Relaxed surfaces of Na2NiC4O3N4H6 (P-1)

Miller indices refer to the conventional cell with roughly a = 7.4 Å, b = 8.9 Å, c = 15.1 Å, alpha = 89.1°, beta = 87.5°, gamma = 84.5°. A slab's termination, or an adsorbate's site, needn't be the most stable one. Unless it was free, the lattice is the bulk crystal's, which may come from another functional.

A (1-11) slab (64 C, 96 H, 64 N, 32 Na, 16 Ni and 48 O atoms), relaxed in r2SCAN with the first 134 atoms held:
320
Lattice="12.051 0 0 -4.5209 15.8275 0 0 0 37.0015" pbc="T T F"
H 2.24 2.132 14.374
H -1.765 6.386 14.417
O 5.982 10.728 14.548
H 3.288 14.615 14.49
O 2.367 14.93 14.519
H 8.963 1.44 14.586
N 5.843 2.364 14.594
Ni -1.749 12.823 14.603
H 3.634 2.678 14.73
C 6.055 3.505 14.683
Ni 6.412 5.29 14.879
H 6.434 9.933 14.891
O 2.714 2.676 15.029
Na 0.749 7.964 14.955
C 6.793 7.062 15.135
H 0.534 0.569 15.334
C -1.119 14.412 15.253
N 7.027 8.181 15.358
N -0.496 3.616 15.522
C -3.272 13.075 15.588
O 3.037 8.449 15.749
Na 9.436 8.806 15.745
N -0.709 15.425 15.652
H 3.431 7.567 15.847
N 3.13 11.853 15.789
C 4.888 5.508 15.866
Na 1.708 4.647 16
Na 5.473 12.561 16
C 10.579 3.787 16.134
H -0.015 1.728 16.153
N 7.816 13.27 16.21
Na 6.031 0.489 16.255
O 0.379 0.846 16.25
N -0.396 9.697 16.348
C 2.168 12.048 16.412
N 3.912 5.679 16.478
N 8.44 1.114 16.641
H 2.882 8.726 16.666
C 0.014 10.711 16.747
C 8.674 2.232 16.865
Na 2.668 1.33 17.044
O 0.702 6.619 16.971
Ni 9.056 4.005 17.121
H 4.513 15.189 17.109
C 9.413 5.79 17.317
H -0.218 6.617 17.269
N 9.624 6.931 17.406
H 6.505 7.855 17.413
Ni 0.644 12.299 17.396
O 8.579 10.193 17.481
H 7.658 10.508 17.51
O 4.964 14.395 17.452
H 5.182 2.909 17.582
H 1.176 7.163 17.625
O 4.89 1.995 17.689
H -2.95 10.966 17.737
Na 7.254 15.039 17.828
N 5.783 10.947 18.018
C 1.293 13.902 18.016
C 7.554 4.206 18.148
N 1.79 3.325 18.168
H 3.541 5.775 18.343
H 4.527 14.216 18.295
O 6.394 8.001 18.365
H 5.977 8.874 18.411
C -0.898 12.473 18.377
N 1.705 14.922 18.4
N 2.187 8.567 18.602
C 4.79 11.016 18.625
H -2.085 14.615 18.59
O -2.502 15.488 18.637
H 4.872 1.887 18.658
H -0.635 9.273 18.706
N 6.623 4.336 18.833
C 0.859 3.456 18.854
C 2.599 9.587 18.985
N -1.891 12.542 18.984
Na 8.69 8.45 19.174
O 3.523 5.667 19.312
H 6.842 12.524 19.265
H 7.237 0.499 19.376
H 3.232 4.753 19.419
O -1.072 9.094 19.549
H 8.285 12.982 19.492
O 7.364 13.297 19.52
N 10.84 0.73 19.595
Ni 3.248 11.19 19.605
H -2.612 15.634 19.588
H 8.631 1.045 19.732
C 11.052 1.872 19.684
Ni -0.642 3.657 19.881
H -0.62 8.3 19.892
O 7.711 1.043 20.031
Na 5.746 6.331 19.957
C -0.261 5.429 20.137
C 3.878 12.778 20.255
H 1.011 14.764 20.336
N -0.027 6.548 20.36
N 4.501 1.983 20.523
C 1.725 11.441 20.589
Na 2.382 7.173 20.746
N 4.288 13.792 20.653
H 8.428 5.934 20.848
O 8.034 6.815 20.751
N 8.127 10.22 20.791
C 9.885 3.875 20.868
Na 6.705 3.014 21.002
Na -1.581 10.928 21.002
C 3.525 2.154 21.136
H 4.982 0.095 21.155
N 0.762 11.636 21.212
N 4.601 8.064 21.35
Na 6.507 14.683 21.257
O 0.855 15.041 21.252
C 7.165 10.415 21.414
N 8.909 4.045 21.48
N -3.135 15.308 21.643
H 7.879 7.092 21.667
C 5.011 9.078 21.748
C 1.62 0.599 21.867
O 5.699 4.986 21.972
Na 3.144 15.525 22.046
Ni 2.002 2.372 22.123
H -2.541 13.556 22.111
C 2.358 4.157 22.319
H 4.779 4.983 22.271
N 2.57 5.298 22.408
H -0.549 6.222 22.415
Ni 5.641 10.666 22.398
O 1.525 8.559 22.483
H 0.604 8.874 22.511
O -2.09 12.762 22.454
H 10.179 1.276 22.584
H 6.173 5.53 22.627
H -1.107 14.155 6.99
H 8.609 10.876 7.236
O -1.588 13.426 7.385
H -2.5 13.75 7.528
H 8.196 12.066 8.107
N 7.767 13.811 8.107
O 8.588 11.162 8.153
H 5.188 10.032 8.411
N 4.092 7.1 8.639
N 4.055 11.917 8.719
C 6.799 14.115 8.676
H 5.174 8.522 8.777
O 5.624 9.378 8.975
H 1.766 12.539 9.023
C 4.518 12.946 9.01
Na -1.289 11.926 9.129
C 3.057 6.986 9.155
H 9.484 3.939 9.395
O 1.02 12.362 9.613
Ni 5.255 14.532 9.571
N 0.749 4.136 9.703
C 1.07 5.253 9.765
H -1.179 4.349 9.909
Na 7.702 9.844 9.908
Ni 1.432 7.034 10.019
O 9.918 4.405 10.114
H 1.329 11.553 10.077
C 10.513 0.254 10.218
C 1.733 8.799 10.331
H 7.414 1.868 10.417
C 3.677 14.944 10.399
N 1.902 9.921 10.598
O -1.991 10.185 10.649
N 10.961 1.223 10.68
N 6.678 5.127 10.656
H -1.604 9.306 10.802
Na 4.373 10.459 10.79
N -1.839 13.546 10.833
H 7.131 3.307 10.934
C -0.182 7.229 10.851
N 2.661 15.212 10.903
Na 0.482 14.179 11.123
Na 1.028 2.284 11.248
O 7.532 2.449 11.176
C 5.652 5.338 11.164
Na 8.754 6.176 11.205
N -1.211 7.408 11.371
N 6.611 11.382 11.404
C -2.821 13.737 11.425
H -2.147 10.506 11.552
N 3.419 2.711 11.681
C 3.674 3.836 11.832
O 7.736 8.295 11.765
C 7.051 12.396 11.766
Na 9.765 2.924 12.05
H 4.034 1.044 12.143
Ni 4.077 5.615 12.06
H 6.81 8.279 12.058
C 4.473 7.395 12.265
N 4.697 8.534 12.369
H 8.203 8.823 12.438
Ni 7.693 13.987 12.39
O 4.478 0.232 12.474
H 1.451 9.631 12.517
O 3.593 11.846 12.535
H 0.233 4.591 12.616
H 2.671 12.151 12.6
O -0.11 3.693 12.714
H 4.123 12.598 12.833
Na 6.763 0.895 12.851
C -3.712 15.59 13.01
C 2.576 5.848 13.087
N 0.817 12.635 13.068
H 4.045 0.054 13.319
N 8.911 4.894 13.285
H -1.465 7.416 13.335
N 1.223 0.781 13.392
C 6.15 14.145 13.367
O 1.383 9.687 13.485
N -2.814 10.22 13.534
H 9.485 0.42 13.586
O 9.06 1.289 13.634
H 0.973 10.55 13.63
C -0.195 12.67 13.648
H -0.135 3.575 13.682
H 6.409 10.899 13.697
N 1.663 5.993 13.797
C 7.946 5.057 13.915
C -2.4 11.226 13.952
N 5.152 14.185 13.969
Na 3.718 10.041 14.17
O -1.473 7.3 14.302
H 1.841 14.147 14.304
O 9.886 0.362 22.699
H 2.051 9.342 22.698
Na 0.174 13.448 22.832
N -1.259 9.304 23.032
C 6.292 12.263 23.05
C 0.467 2.604 23.087
N 6.75 1.669 23.204
H 8.548 4.087 23.32
H -2.517 12.59 23.304
O -0.646 6.373 23.367
H -1.072 7.242 23.415
C 4.087 10.819 23.353
H 2.919 12.939 23.371
N 6.707 13.269 23.468
O 2.509 13.802 23.517
N 7.19 6.881 23.609
C -2.257 9.344 23.635
H 9.879 0.246 23.666
N -0.498 2.767 23.716
H 4.369 7.607 23.682
C 5.838 1.814 23.914
N 3.076 10.854 23.933
C 7.605 7.9 23.992
Na 1.65 6.767 24.151
H -0.23 10.891 24.169
O 8.523 3.968 24.288
H 8.18 3.071 24.385
H 1.221 11.338 24.402
O 3.935 7.429 24.527
O 0.299 11.643 24.466
H 2.441 13.858 24.484
Ni 8.251 9.502 24.612
H 7.74 14.666 24.564
N -0.805 14.955 24.632
C 3.94 0.267 24.737
Ni 4.336 2.047 24.941
H 4.379 6.618 24.858
H -2.918 15.21 24.944
Na -1.352 4.737 24.952
C 4.739 3.826 25.169
C -3.159 11.093 25.236
O -3.844 15.194 25.236
N 4.995 4.951 25.32
H 6.039 12.983 25.45
N 9.624 0.254 25.63
C 6.713 9.752 25.576
N -2.719 12.108 25.598
Na -0.341 1.486 25.796
C 2.761 2.324 25.837
O 0.881 5.213 25.826
Na 7.385 5.378 25.754
Na 3.41 9.31 25.878
H 1.283 4.354 26.068
N 1.231 8.278 26.098
C 8.595 0.433 26.15
N 5.732 9.943 26.169
Na -0.48 13.03 26.212
H 5.497 14.184 26.199
N 1.735 2.535 26.346
N 9.503 6.438 26.322
O 5.883 13.304 26.353
N 1.99 13.568 26.404
H 0.999 5.794 26.584
C 0.215 8.545 26.602
C 2.159 14.69 26.67
C -2.099 7.408 26.783
O 10.546 3.257 26.887
H 2.563 11.936 26.924
Ni 6.982 0.627 26.983
H 9.592 3.313 27.092
Na -3.81 13.645 27.094
C 7.343 2.408 27.236
N 7.664 3.525 27.299
Ni -1.363 8.957 27.431
O 2.872 11.127 27.389
H 10.981 3.723 27.607
C 5.356 0.676 27.846
Na 5.182 11.563 27.872
C -0.626 10.544 27.991
H 2.126 10.95 27.978
O -1.732 14.111 28.026
H -1.282 14.967 28.224
C 9.144 9.374 28.325
N -0.162 11.572 28.282
N 4.321 0.562 28.362
H -1.296 13.457 28.59
O 7.355 12.327 28.849
N 8.176 9.679 28.894
H 7.748 11.424 28.894
H 6.392 9.739 29.474
O 5.48 10.063 29.616
H 7.335 12.613 29.766
H 5 9.334 30.011

A (101) slab (32 C, 48 H, 32 N, 16 Na, 8 Ni and 24 O atoms), relaxed in r2SCAN with the first 69 atoms held:
160
Lattice="8.8002 0 0 -0.6866 16.4462 0 0 0 28.5667" pbc="T T F"
C 4.689 10.132 11.622
N 0.236 0.678 11.736
O -0.175 13.71 11.736
Na 4.906 0.385 11.853
C 0.567 1.732 12.103
O 7.259 7.231 12.102
H 0.52 13.183 12.167
H 7.356 6.279 12.26
H 4.463 6.389 12.427
O 2.485 15.33 12.547
N 3.935 2.505 12.609
H 2.684 14.383 12.6
C 2.823 2.84 12.684
Ni 1.073 3.373 12.739
N 7.033 4.316 12.748
H 2.789 8.848 12.654
N 7.943 10.511 12.718
C 6.854 10.917 12.734
Ni 5.12 11.506 12.75
C 3.359 12.024 12.74
N 2.23 12.316 12.707
C 8.131 3.929 12.751
H 6.665 7.516 12.814
Na 7.208 15.221 12.912
O 1.926 8.76 13.081
H 1.883 15.476 13.292
C 1.562 4.995 13.435
H 1.945 7.872 13.486
O 6.445 0.477 13.703
H 6.909 1.296 13.917
N 1.83 6.018 13.921
C 5.585 12.889 13.865
N 4.979 7.484 14.002
H 5.693 4.454 14.094
Na 1.033 10.627 14.283
H 5.859 0.354 14.473
H 4.644 3.512 14.649
N 5.887 13.77 14.565
N 0.235 15.236 14.645
C 5.28 8.365 14.702
O 5.107 4.331 14.864
H 0.12 13.382 15.081
C 0.504 16.26 15.132
H 0.183 5.779 15.275
O 0.139 12.494 15.486
Na 3.658 6.034 15.654
N 4.519 0.492 15.819
C 3.421 0.879 15.816
Ni 1.679 1.435 15.828
C 7.506 9.231 15.827
Ni 5.746 9.749 15.817
C 4.012 10.337 15.833
N 2.923 10.744 15.849
H 4.2 13.738 15.753
C -0.071 1.968 15.883
N -0.165 8.939 15.86
H 8.077 12.406 15.912
N 7.618 2.303 15.958
O 8.381 5.925 16.02
H 8.182 6.871 15.966
H 6.403 14.865 16.14
H 3.509 14.975 16.307
H 1.545 8.071 16.399
C 2.185 3.076 16.464
O 3.606 14.023 16.464
Na 6.646 4.424 16.714
N 2.516 4.13 16.831
O 2.241 7.544 16.83
C 6.176 11.122 16.944
H 4.689 8.04 7.509
N 4.016 10.222 7.513
H 4.748 6.542 7.935
C 4.349 11.151 8.128
O 4.452 7.418 8.207
Na 0.035 13.563 8.194
N 8.487 1.598 8.282
C 0.045 2.657 8.603
H 7.91 16.37 8.656
H 8.273 8.17 8.945
H 7.562 9.55 9.023
N 7.72 11.635 9.026
O 7.981 15.446 9.01
H 3.933 0.146 9.07
C 7.625 4.893 9.134
C 6.603 11.966 9.119
C 3.19 13.268 9.143
N 2.145 13.777 9.089
Ni 0.571 4.325 9.155
N 6.525 5.275 9.176
Na 2.834 8.864 9.195
Ni 4.874 12.558 9.197
C 2.307 3.737 9.262
N 3.393 3.34 9.392
O 7.583 8.661 9.405
H 6.721 1.754 9.618
C 1.076 6.017 9.626
H 7.243 15.373 9.633
H 3.425 1.469 9.67
O 3.485 0.505 9.84
N 1.364 7.117 9.88
H 0.61 10.92 9.862
Na 5.775 7.369 10.226
O 1.353 10.425 10.243
C 5.362 13.948 10.288
O 6.414 1.772 10.536
Na 1.052 15.563 10.627
N 4.378 9.246 10.937
H 1.745 11.026 10.894
H 7.234 1.601 11.026
Na 5.263 3.863 10.975
N 5.672 14.844 10.964
H 3.369 6.036 11.406
H 8.004 13.043 11.419
O 4.323 6.002 11.541
Na 0.166 8.674 11.511
O 6.513 15.262 17.021
Na 1.853 12.54 17.217
H 7.419 15.05 17.29
N 5.292 6.411 17.41
H 2.586 8.127 17.523
H 4.282 3.272 17.636
N 6.485 12.035 17.595
Na 6.248 0.943 17.713
O 5.134 3.056 18.046
H 0.148 10.117 18.022
C 5.5 7.295 18.139
Na 1.133 5.823 18.179
O 0.667 10.816 18.438
Na 5.081 13.881 18.431
N 0.379 14.209 18.4
O 8.045 4.424 18.729
C 0.734 15.267 18.743
H 1.429 10.328 18.825
H 4.902 3.078 18.988
H 8.065 3.493 19.026
H 3.787 5.921 19.124
N -0.128 7.599 19.136
N 8.036 1.575 19.232
C 7.61 8.054 19.248
N 3.061 9.655 19.206
O 3.275 12.512 19.193
N 4.154 15.933 19.193
Ni 2.013 0.452 19.323
C 0.31 1.131 19.305
Ni 5.883 8.665 19.284
C 4.149 9.245 19.262
C 3.05 16.293 19.275
H 3.367 11.556 19.371
Na 8.025 12.336 19.437
H 7.661 4.922 19.458
O 2.961 5.763 19.593
C 2.676 2.048 19.937
H 3.074 4.88 19.994
H 2.949 12.896 20.012
N 3.17 3.04 20.288
C 6.328 10.081 20.37
O 6.321 13.701 20.445
N 6.597 11.035 20.98
H 6.212 12.895 20.987
H 6.248 14.463 21.025

A (101) slab (32 C, 48 H, 32 N, 16 Na, 8 Ni and 24 O atoms), relaxed in r2SCAN with the first 81 atoms held:
160
Lattice="8.8002 0 0 -0.6866 16.4462 0 0 0 29.9141" pbc="T T F"
C 6.176 11.122 11.7
O 6.511 15.263 11.779
Na 1.881 12.558 11.903
H 7.419 15.05 12.037
H 2.657 8.162 12.202
Na 6.206 0.949 12.335
N 5.258 6.348 12.259
N 6.467 11.997 12.41
H 0.268 10.183 12.467
H 4.306 3.295 12.633
Na 1.044 5.787 12.766
O 5.214 3.082 12.891
C 5.549 7.223 12.97
O 0.684 10.8 13.084
N 0.409 14.215 13.083
Na 5.079 13.921 13.201
O 8.119 4.322 13.45
H 1.38 10.273 13.515
C 0.74 15.269 13.451
H 8.216 3.37 13.607
H 5.323 3.48 13.774
H 3.543 11.474 13.948
O 3.344 12.42 13.894
H 3.648 5.938 14.002
N 4.108 16.042 13.957
C 2.996 16.377 14.031
Ni 1.932 0.464 14.086
C 0.19 1.02 14.098
N 7.892 1.406 14.095
N 0.002 7.601 14.065
C 7.713 8.008 14.081
Ni 5.979 8.596 14.097
C 4.219 9.114 14.087
N 3.09 9.406 14.054
H 7.525 4.607 14.162
Na 8.067 12.311 14.26
O 2.786 5.85 14.428
H 2.742 12.566 14.639
C 2.421 2.085 14.782
H 2.805 4.963 14.833
O 6.618 14.014 15.05
C 6.445 9.98 15.212
N 2.69 3.108 15.269
N 5.838 4.575 15.349
H 7.082 14.833 15.265
H 6.553 1.545 15.441
Na 1.892 7.718 15.631
H 6.032 13.891 15.821
N 6.747 10.861 15.912
H 5.503 0.602 15.997
C 6.14 5.456 16.049
N 1.095 12.327 15.993
O 5.967 1.422 16.211
H 0.98 10.473 16.428
C 1.363 13.35 16.479
H 1.042 2.869 16.622
O 0.999 9.585 16.833
Na 4.517 3.124 17.002
H 5.06 10.829 17.1
N 0.695 6.029 17.208
C 8.366 6.321 17.174
Ni 6.605 6.839 17.164
C 4.871 7.428 17.18
N 3.783 7.834 17.196
N 4.692 14.029 17.167
C 3.594 14.416 17.163
Ni 1.852 14.972 17.176
C 0.102 15.505 17.23
H 0.241 3.962 17.314
H 0.136 9.497 17.26
N 7.791 15.84 17.305
O 0.44 3.015 17.367
H 7.262 11.956 17.488
H 2.405 5.162 17.747
H 4.369 12.066 17.654
C 3.045 0.166 17.811
O 4.466 11.113 17.812
Na 7.506 1.514 18.061
N 3.375 1.22 18.178
O 3.1 4.635 18.178
C 7.036 8.213 18.292
H 1.869 8.623 7.025
O 2.067 9.063 7.854
H 2.898 8.651 8.156
N 4.517 7.677 8.775
Na 0.987 10.535 9.252
C 5.061 8.462 9.443
H 5.767 3.342 9.615
N -0.025 15.095 9.665
O 5.016 3.93 9.798
H 0 13.349 9.93
H 4.314 3.316 10.048
C 0.29 16.168 9.982
H 0.192 5.421 10.102
O 0.036 12.405 10.225
C 8.531 1.994 10.446
N 7.448 2.42 10.436
Na 3.8 6.01 10.423
N 2.969 10.949 10.443
H 3.981 13.717 10.372
Ni 1.471 1.415 10.509
H 8.326 6.768 10.473
N -0.247 8.83 10.521
C 7.431 9.153 10.541
C 4.029 10.48 10.518
C 3.222 0.868 10.607
Ni 5.702 9.764 10.571
N 4.334 0.537 10.71
O 8.395 5.836 10.733
H 8.082 12.318 10.824
H 6.572 15.269 10.816
C 1.974 3.122 10.933
H 3.515 15.02 11.036
N 2.306 4.222 11.135
H 1.519 8.061 11.178
O 3.591 14.059 11.182
O 2.265 7.562 11.549
Na 6.653 4.475 11.616
O 7.368 12.356 18.368
Na 2.721 9.645 18.567
H 8.279 12.165 18.634
N 6.181 3.51 18.694
H 3.488 5.238 18.83
H 5.163 0.36 18.923
N 7.348 9.122 18.946
Na 6.391 14.492 19.074
H 1.05 7.202 19.327
O 6.001 0.166 19.366
Na 1.959 2.824 19.446
C 6.403 4.345 19.474
O 1.564 7.885 19.776
Na 5.945 10.989 19.791
N 1.264 11.296 19.787
O 0.109 1.482 20.062
H 2.328 7.39 20.146
C 1.602 12.366 20.109
H 5.731 0.269 20.293
H 0.114 0.549 20.355
N 3.993 6.687 20.507
O 4.163 9.564 20.525
N 4.993 13.037 20.543
N 0.784 4.552 20.568
C 8.531 5.037 20.641
Ni 6.813 5.691 20.641
C 5.085 6.286 20.586
C 3.899 13.43 20.606
Ni 2.169 14.027 20.629
C 0.459 14.674 20.622
N -0.622 15.103 20.573
H 4.278 8.608 20.683
H 8.516 1.982 20.785
Na 0.105 9.411 20.777
C 2.779 15.69 21.135
N 3.891 0.296 21.39
H 3.835 9.924 21.354
C 7.261 7.112 21.72
O 7.177 10.745 21.804
N 7.524 8.073 22.32
H 7.089 9.928 22.334
H 7.129 11.493 22.405

A (101) slab (48 C, 72 H, 48 N, 24 Na, 12 Ni and 36 O atoms), relaxed in r2SCAN with the first 80 atoms held:
240
Lattice="8.8002 0 0 -0.6866 16.4462 0 0 0 36.5058" pbc="T T F"
O 6.618 14.014 15.05
C 6.445 9.98 15.212
N 2.69 3.108 15.269
N 5.838 4.575 15.349
H 7.082 14.833 15.265
H 6.553 1.545 15.441
Na 1.892 7.718 15.631
H 6.032 13.891 15.821
N 6.747 10.861 15.912
H 5.503 0.602 15.997
C 6.14 5.456 16.049
N 1.095 12.327 15.993
O 5.967 1.422 16.211
H 0.98 10.473 16.428
C 1.363 13.35 16.479
H 1.042 2.869 16.622
O 0.999 9.585 16.833
Na 4.517 3.124 17.002
H 5.06 10.829 17.1
N 0.695 6.029 17.208
C 8.366 6.321 17.174
Ni 6.605 6.839 17.164
C 4.871 7.428 17.18
N 3.783 7.834 17.196
N 4.692 14.029 17.167
C 3.594 14.416 17.163
Ni 1.852 14.972 17.176
C 0.102 15.505 17.23
H 0.241 3.962 17.314
H 0.136 9.497 17.26
N 7.791 15.84 17.305
O 0.44 3.015 17.367
H 7.262 11.956 17.488
H 2.405 5.162 17.747
H 4.369 12.066 17.654
C 3.045 0.166 17.811
O 4.466 11.113 17.812
Na 7.506 1.514 18.061
N 3.375 1.22 18.178
O 3.1 4.635 18.178
C 7.036 8.213 18.292
O 7.371 12.354 18.37
Na 2.74 9.648 18.495
H 8.279 12.141 18.628
H 3.517 5.253 18.794
N 6.118 3.439 18.851
Na 6.379 14.486 18.927
N 7.327 9.087 19.002
H 1.127 7.273 19.059
H 5.165 0.385 19.225
Na 1.904 2.878 19.358
O 6.073 0.172 19.483
C 6.409 4.313 19.562
O 1.544 7.891 19.675
N 1.269 11.306 19.675
Na 5.939 11.012 19.792
O 0.179 1.412 20.041
C 1.6 12.36 20.042
H 2.24 7.364 20.106
H 0.275 0.46 20.199
H 6.182 0.57 20.366
H 4.403 8.564 20.54
O 4.204 9.511 20.486
N 4.967 13.132 20.548
H 4.508 3.029 20.593
N 3.95 6.497 20.646
C 3.856 13.467 20.623
N 0.862 4.692 20.657
C 8.573 5.098 20.673
Ni 6.839 5.687 20.689
C 5.078 6.205 20.679
Ni 2.105 14 20.678
C 0.364 14.556 20.69
N 8.065 14.943 20.687
H 8.385 1.697 20.753
Na 0.127 9.402 20.851
O 3.645 2.941 21.02
H 3.602 9.657 21.231
H 3.665 2.053 21.425
C 2.594 15.622 21.374
H 1.783 8.679 7.113
O 2.065 9.136 7.908
H 2.883 8.681 8.178
N 4.463 7.68 8.807
Na 1.026 10.516 9.416
C 5.019 8.463 9.466
H 5.687 3.343 9.695
N -0.138 15.092 9.69
O 4.933 3.916 9.906
H -0.028 13.34 9.962
C 0.189 16.165 9.995
H 4.256 3.292 10.193
H 0.143 5.307 10.265
O 0.058 12.414 10.291
Na 3.752 5.97 10.414
H 3.92 13.728 10.433
Ni 1.361 1.417 10.503
C 8.415 1.973 10.465
N 7.325 2.377 10.507
H 8.234 6.659 10.521
N -0.279 8.708 10.471
C 7.415 9.076 10.513
N 3.026 11.05 10.545
Ni 5.71 9.748 10.584
C 4.063 10.527 10.577
C 3.11 0.888 10.654
N 4.219 0.573 10.819
O 8.291 5.741 10.826
C 1.843 3.133 10.901
H 8.113 12.312 10.901
H 6.895 15.224 10.995
N 2.158 4.24 11.087
H 1.437 7.967 11.141
H 3.519 15.061 11.087
O 3.58 14.102 11.251
O 2.197 7.485 11.51
C 6.252 11.082 11.71
Na 6.563 4.41 11.753
O 6.584 15.277 11.909
Na 1.834 12.641 11.997
H 2.581 8.091 12.16
N 5.225 6.368 12.253
Na 6.125 0.903 12.365
N 6.577 11.956 12.406
H 7.394 15.079 12.406
H 0.111 10.086 12.73
Na 1.024 5.759 12.81
H 4.221 2.983 13.028
C 5.541 7.226 12.973
O 5.182 3.009 13.086
O 0.693 10.775 13.07
Na 5.086 13.879 13.203
N 0.374 14.2 13.158
H 1.414 10.278 13.5
O 8.151 4.275 13.566
C 0.73 15.234 13.559
H 8.254 3.321 13.722
O 3.326 12.405 13.905
N 7.914 1.392 14.017
H 5.357 3.431 13.955
N 0.024 7.656 13.977
N 3.093 9.387 13.96
H 3.52 11.46 13.985
N 4.098 15.976 13.977
C 0.205 0.995 14.121
H 3.687 5.921 14.087
C 7.724 8.028 14.05
Ni 5.98 8.587 14.104
C 4.221 9.104 14.056
C 2.994 16.313 14.119
Ni 1.935 0.415 14.201
H 7.594 4.562 14.309
O 2.777 5.812 14.392
Na 8.086 12.309 14.373
H 2.772 12.586 14.683
C 2.426 2.058 14.839
H 2.784 4.958 14.867
O 7.457 11.081 21.617
N 3.561 0.213 21.82
C 7.307 7.083 21.782
N 6.684 1.663 21.859
H 7.92 11.87 21.936
H 6.781 15.051 22.109
Na 2.72 4.721 22.353
H 6.843 10.901 22.358
N 7.609 7.974 22.467
N 1.938 9.301 22.537
C 7.002 2.501 22.604
H 5.706 14.15 22.695
O 6.18 14.972 22.87
C 2.172 10.331 23.03
H 1.834 7.491 23.074
O 1.862 6.614 23.5
H 1.349 16.311 23.453
N 5.493 11.036 23.638
C 4.395 11.424 23.647
Na 5.413 0.243 23.662
Ni 7.481 3.854 23.748
C 5.768 4.5 23.725
N 4.696 4.949 23.719
H 5.896 7.883 23.69
Ni 2.649 11.975 23.667
C 0.901 12.527 23.723
C 0.434 3.296 23.809
N -0.207 12.876 23.788
N 1.558 2.992 23.878
H 1.012 6.535 23.957
H 8.179 9.015 24.108
H 1.217 0.88 24.241
C 3.174 13.654 24.153
O 0.736 16.381 24.195
H 5.223 9.113 24.285
O 5.315 8.156 24.414
N 3.536 14.724 24.428
H 3.248 2.071 24.653
C 7.927 5.265 24.818
Na 7.702 15.002 24.823
O 3.999 1.572 25.01
O 8.235 9.426 24.987
Na 3.623 6.697 25.154
H 0.343 9.277 25.284
N 7.053 0.536 25.389
H 5.227 13.861 25.444
N 8.228 6.189 25.459
Na 7.166 11.532 25.527
H 4.405 2.174 25.651
H 2.026 4.218 25.798
O 6.059 13.627 25.884
C 7.314 1.367 26.162
O 2.49 4.889 26.315
Na 2.288 16.014 26.292
Na 6.791 8.077 26.386
N 2.164 8.332 26.457
H 3.253 4.41 26.702
C 2.431 9.434 26.728
H 5.824 13.736 26.814
O 0.194 14.897 26.825
N 5.717 10.168 27.01
N 4.969 3.754 27.122
O 5.045 6.621 27.13
C 4.644 10.613 27.086
Ni 2.891 11.16 27.128
C 6.059 3.351 27.219
C 1.136 11.667 27.179
N 0.029 12.027 27.191
H 0.167 13.991 27.179
N 1.66 1.373 27.306
Ni 7.77 2.707 27.31
H 5.173 5.664 27.277
Na 0.989 6.404 27.291
C 0.652 1.95 27.352
C 3.307 12.932 27.446
N 3.491 14.076 27.544
H -0.059 15.49 27.54
H 4.683 6.962 27.953
C 8.246 4.142 28.358
O 8.066 7.777 28.36
N 8.511 5.119 28.933
H 8.02 6.956 28.889
H 8.137 8.512 28.975
